Relaxed structures: HfSe3 on MoTeS

In the stack, the two sheets are strained by up to about 3% to share a cell.

The stack (Hf10Mo10S10Se30Te10), relaxed in r2SCAN+rVV10:
70
Lattice="9.0415 0 0 -3.5791 10.9677 0 0 0 26.9464" pbc="T T F"
Te 5.186 0.733 7.016
Te -0.595 1.829 7.014
Te 2.662 2.925 7.011
Te 5.923 4.022 7.007
Te 0.139 5.121 7.007
Te 3.397 6.22 7.007
Te -2.387 7.318 7.01
Te 0.87 8.415 7.014
Te 4.13 9.511 7.017
Te -1.653 10.607 7.018
Mo 3.261 1.089 8.895
Mo 6.522 2.184 8.89
Mo 0.736 3.282 8.889
Mo 3.996 4.378 8.883
Mo 7.251 5.477 8.883
Mo 1.469 6.573 8.884
Mo 4.728 7.668 8.889
Mo -1.058 8.765 8.895
Mo 2.202 9.862 8.896
Mo 5.462 10.96 8.898
S 2.666 2.936 10.346
S 5.924 4.027 10.339
S 0.136 5.128 10.336
S 3.397 6.215 10.337
S 6.651 7.313 10.349
S 0.866 8.41 10.349
S 5.19 0.738 10.356
S -0.594 1.836 10.357
S 4.127 9.505 10.357
S -1.652 10.609 10.359
Se 3.675 0.212 13.762
Se 2.252 2.098 13.778
Se 6.575 2.413 13.756
Se 5.151 4.3 13.781
Se 0.444 4.597 13.787
Se -0.971 6.49 13.754
Se 3.342 6.799 13.789
Se 1.93 8.695 13.771
Se -2.805 8.992 13.758
Se 4.824 10.883 13.765
Hf 1.519 0.06 15.401
Hf 4.419 2.253 15.4
Hf 7.319 4.451 15.399
Hf 1.179 6.648 15.403
Hf 4.083 8.841 15.404
Se 6.04 0.064 16.35
Se -0.102 2.256 16.35
Se 5.701 6.644 16.348
Se -0.44 8.838 16.348
Se 2.798 4.45 16.35
Se 2.97 1.16 17.387
Se 5.869 3.353 17.385
Se -0.272 5.549 17.386
Se 2.63 7.741 17.389
Se 5.532 9.934 17.389
Hf 7.49 1.16 18.331
Hf 1.349 3.354 18.331
Hf 4.25 5.547 18.331
Hf -1.89 7.74 18.331
Hf 1.01 9.934 18.332
Se 5.333 1.01 19.966
Se 0.607 1.311 19.966
Se -0.809 3.203 19.965
Se 3.507 3.505 19.966
Se 2.091 5.397 19.964
Se 6.408 5.698 19.967
Se 4.994 7.591 19.964
Se 0.267 7.891 19.968
Se -1.149 9.783 19.966
Se 3.169 10.085 19.967
